Relaxed structures: Fm-3m Ca(110) on P-4m2 InGaP2(112) [zincblende (110)]

2 cells of Ca(110) on 1 of InGaP2(112), with [001] along [1-10]; the film is strained by +2.1% and +1.4% in the plane and −0.4% along its normal. The learned potential PET-MAD placed the film on the substrate, for up to three pairs of terminations. DFT then relaxed up to 6 Å on each side of the interface, with the rest of the substrate held and the rest of the film rigid, and the same atoms of each slab alone.

The interface (Ca12Ga11In11P22), relaxed in r2SCAN+rVV10:
56
Lattice="5.6352 0 0 0 8.0219 0 0 0 44.8" pbc="T T F"
P 4.179 1.657 6.896
P 3.953 5.893 7.051
In 5.257 3.819 7.559
Ga 5.234 7.747 7.625
In 2.818 1.778 9.072
Ga 2.808 5.791 9.148
P 1.402 7.706 9.115
P 1.413 3.874 9.292
P 4.22 5.732 11.095
P 4.183 1.892 11.245
Ga 5.616 3.798 11.216
In 5.619 7.838 11.221
P 1.409 3.742 13.111
Ga 2.818 1.822 13.196
In 2.818 5.833 13.196
P 1.409 7.925 13.281
P 4.226 1.762 15.116
In 0 3.854 15.201
Ga 0 7.865 15.201
P 4.226 5.945 15.286
P 1.409 7.805 17.121
In 2.818 1.875 17.206
Ga 2.818 5.886 17.206
P 1.409 3.966 17.291
P 4.226 5.826 19.127
Ga 0 3.906 19.212
In 0 7.917 19.212
P 4.226 1.987 19.297
P 1.409 3.846 21.132
Ga 2.818 1.927 21.217
In 2.818 5.938 21.217
P 1.409 0.007 21.302
P 4.217 1.868 23.13
Ga 5.611 7.97 23.203
In 0.024 3.937 23.253
P 4.244 6.029 23.289
P 1.372 7.891 25.111
In 2.818 1.943 25.225
Ga 2.798 6.002 25.166
P 1.415 4.07 25.377
P 4.099 5.978 27.137
P 4.34 2.026 27.272
Ga 0 4.113 27.379
In 0.21 7.885 27.369
Ca 2.705 3.967 28.433
Ca 2.934 0.005 28.696
Ca 5.529 2.049 30.071
Ca 5.552 5.947 30.115
Ca 2.712 4.014 32.24
Ca 2.711 0.017 32.317
Ca 5.535 2.023 34.181
Ca 5.535 6.034 34.181
Ca 2.716 0.015 36.113
Ca 2.716 4.026 36.113
Ca 5.534 2.019 37.972
Ca 5.534 6.03 37.972

The strained slab of Fm-3m Ca(110) alone (Ca12), relaxed in r2SCAN+rVV10:
12
Lattice="5.6352 0 0 0 8.0219 0 0 0 23.04" pbc="T T F"
Ca 2.679 0.047 6.767
Ca 2.678 4.058 6.761
Ca 5.494 2.051 8.605
Ca 5.497 6.061 8.606
Ca 2.676 0.04 10.527
Ca 2.676 4.051 10.524
Ca 5.493 2.047 12.488
Ca 5.493 6.058 12.488
Ca 2.674 0.039 14.42
Ca 2.674 4.05 14.42
Ca 5.492 2.043 16.279
Ca 5.492 6.053 16.279
